Relaxed surfaces of NaLiZn3O4 (Cm)

Miller indices refer to the conventional cell with roughly a = 10.9 Å, b = 3.3 Å, c = 7.9 Å, beta = 130.8°. A slab's termination, or an adsorbate's site, needn't be the most stable one. Unless it was free, the lattice is the bulk crystal's, which may come from another functional.

A (20-1) slab (6 Li, 6 Na, 24 O and 18 Zn atoms), relaxed in r2SCAN with the first 24 atoms held:
54
Lattice="6.1147 0 0 1.7185 6.2514 0 0 0 30.8654" pbc="T T F"
Na 0.671 1.496 12.758
Na 1.531 4.622 12.758
Zn 3.611 0.688 13.205
Zn 4.47 3.814 13.205
O 2.944 2.553 13.49
O 3.804 5.678 13.49
O 5.208 0.249 14.154
O 6.068 3.375 14.154
Zn 2.305 2.728 15.277
Zn 3.164 5.854 15.277
Zn 5.5 1.85 15.362
Zn 6.359 4.976 15.362
O 1.161 1.362 16.14
O 2.02 4.488 16.14
O 4.042 2.251 16.536
O 4.901 5.376 16.536
Li 2.855 0.896 16.926
Li 3.714 4.022 16.926
Na 1.328 2.997 18.107
Na 2.187 6.123 18.107
Zn 4.267 2.189 18.553
Zn 5.126 5.315 18.553
O 2.741 0.927 18.839
O 3.6 4.053 18.839
Na 0.15 0.041 7.637
O 2.28 0.962 8.09
Zn 3.564 2.386 8.133
O 3.187 4.254 8.065
Zn 4.682 5.42 8.235
O 5.258 1.849 8.79
O 6.375 5.035 8.883
Zn 1.691 1.226 9.943
Zn 5.726 3.412 9.947
Zn 2.411 4.366 9.867
Zn 4.855 0.393 10.1
O 1.369 2.97 10.753
O 2.24 6.122 10.755
O 4.247 3.875 11.111
O 3.336 0.763 11.169
Li 3.058 2.55 11.594
Li 3.905 5.621 11.59
O 5.876 1.741 19.446
O 6.754 4.867 19.411
Zn 5.353 0.153 20.637
Zn 6.211 3.384 20.63
Zn 2.285 1.049 20.697
Zn 3.078 4.206 20.741
O 1.838 2.815 21.474
O 2.754 6.01 21.483
O 3.976 0.66 21.886
O 4.766 3.669 21.864
Li 3.546 2.391 22.307
Li 4.68 5.44 22.321
Na 6.206 1.641 22.672

A (010) slab (7 Li, 7 Na, 28 O and 21 Zn atoms), relaxed in r2SCAN:
63
Lattice="7.7882 0 0 0.7834 8.0981 0 0 0 24.545" pbc="T T F"
Li 2.433 3.632 7.068
O 5.558 7.172 7.225
O 3.316 2.039 7.281
O 2.842 5.359 7.548
Zn 6.229 5.477 7.474
Zn 5.098 1.983 7.583
O 6.083 3.671 7.589
Zn 3.756 6.992 7.695
Na 8.512 7.95 7.724
Zn 2.4 1.663 8.919
O 1.213 3.263 8.928
Zn 1.532 5.306 8.932
O 7.604 6.17 8.94
Li 6.246 7.587 8.893
O 6.256 1.224 8.999
O 2.616 7.928 9.032
Zn 7.135 3.067 9.145
Na 4.197 4.15 9.24
Zn 5.077 1.307 10.624
O 3.402 2.216 10.634
Li 1.96 3.482 10.625
Zn 6.663 5.699 10.617
O 5.402 7.302 10.583
O 6.112 3.862 10.686
O 2.653 5.288 10.669
Zn 3.477 7.092 10.666
Na 8.56 8.084 10.733
O 6.19 1.204 12.272
Zn 2.415 1.639 12.272
Zn 7.005 3.038 12.272
O 1.128 3.215 12.272
Na 4.259 4.029 12.272
Zn 1.529 5.347 12.272
O 7.637 6.273 12.272
Li 6.187 7.528 12.272
O 2.601 7.925 12.272
Na 8.56 8.084 13.812
Zn 5.077 1.307 13.921
O 3.402 2.216 13.911
Li 1.96 3.482 13.92
O 6.112 3.862 13.859
O 2.653 5.288 13.876
Zn 6.663 5.699 13.927
Zn 3.477 7.092 13.879
O 5.402 7.302 13.962
Na 4.197 4.15 15.305
Zn 7.135 3.067 15.4
O 6.256 1.224 15.546
O 2.616 7.928 15.513
Zn 2.4 1.663 15.626
O 1.213 3.263 15.617
Zn 1.532 5.306 15.613
O 7.604 6.17 15.605
Li 6.246 7.587 15.652
Zn 3.756 6.992 16.85
Na 8.512 7.95 16.821
Zn 5.098 1.983 16.962
O 6.083 3.671 16.956
O 2.842 5.359 16.997
Zn 6.229 5.477 17.071
O 3.316 2.039 17.264
O 5.558 7.172 17.32
Li 2.433 3.632 17.477

A (20-1) slab (3 Li, 3 Na, 12 O and 9 Zn atoms), relaxed in r2SCAN with the first 9 atoms held:
27
Lattice="3.2417 0 0 -1.6208 5.896 0 0 0 29.6849" pbc="T T F"
Na 1.621 0.251 12.758
Zn 1.621 3.299 13.205
O 0 2.162 13.49
O 1.621 4.956 14.154
Zn 0 1.499 15.277
Zn 0 4.813 15.362
O 1.621 0.758 16.14
O 0 3.301 16.536
Li 1.621 2.515 16.926
Na 0 0.077 7.562
O 1.621 1.844 7.986
Zn 0 2.949 7.967
O 0 4.676 8.729
Zn 1.621 1.34 9.909
Zn 1.621 4.587 10.005
O 0 0.534 10.692
O 1.621 3.036 11.107
Li 0 2.268 11.607
Na 0.001 0.518 18.289
Zn 0 3.505 18.628
O 1.621 2.373 18.813
O 0.001 5.152 19.538
Zn 1.622 1.87 20.71
Zn 1.624 5.087 20.822
O 0.001 1.059 21.356
O 1.622 3.503 21.834
Li 0.001 2.879 22.426

A (001) slab (3 Li, 3 Na, 12 O and 9 Zn atoms), relaxed in r2SCAN with the first 13 atoms held:
27
Lattice="3.2417 0 0 -1.6208 5.3536 0 0 0 31.2402" pbc="T T F"
O 1.621 3.143 11.691
Na 0 5.097 12.05
O 0 1.084 13.3
Zn 1.621 2.285 13.496
Zn 0 0.064 14.914
O 1.621 3.392 15.059
Li 0 3.748 15.861
O 1.621 0.299 16.062
Zn 1.621 2.055 16.803
O 0 2.884 17.581
Na 1.621 4.838 17.94
O 1.621 0.826 19.191
Zn 0 2.026 19.387
O 1.621 1.474 7.476
Zn 0 2.356 7.805
Zn 1.621 0.272 8.948
O 0 3.667 9.193
Li 1.621 4.03 9.985
O 0 0.568 10.146
Zn 0 2.31 10.898
Zn 0 5.18 20.813
O 0 3.177 20.905
Li 1.621 3.43 21.676
O 0 0.01 22.047
Zn 0 1.803 22.727
O 1.621 2.608 23.411
Na 0 4.365 23.617

A (100) slab (3 Li, 3 Na, 12 O and 9 Zn atoms), relaxed in r2SCAN with the first 11 atoms held:
27
Lattice="3.2417 0 0 0 7.7882 0 0 0 26.0987" pbc="T T F"
Zn 0 5.042 10.591
O 1.621 0.898 11.459
Zn 0 1.921 12.032
Zn 1.621 6.977 12.302
O 0 5.846 12.42
Na 1.621 4.297 13.663
O 0 2.473 13.86
Li 0 6.583 14.199
O 1.621 7.422 14.455
Zn 1.621 1.54 14.64
O 0 5.184 15.508
O 0 4.306 7.448
Zn 0 2.445 7.904
Zn 1.621 4.963 8.109
O 1.621 1.56 8.344
Na 0 7.787 9.401
O 1.621 5.945 9.769
Li 1.621 2.378 10.073
O 0 3.17 10.57
Zn 1.621 6.2 15.985
Zn 0 3.421 16.34
O 1.621 2.255 16.566
Na 0 0.717 17.284
O 1.621 6.814 17.878
Zn 0 5.761 18.28
Li 1.621 3.2 18.397
O 0 3.934 18.383
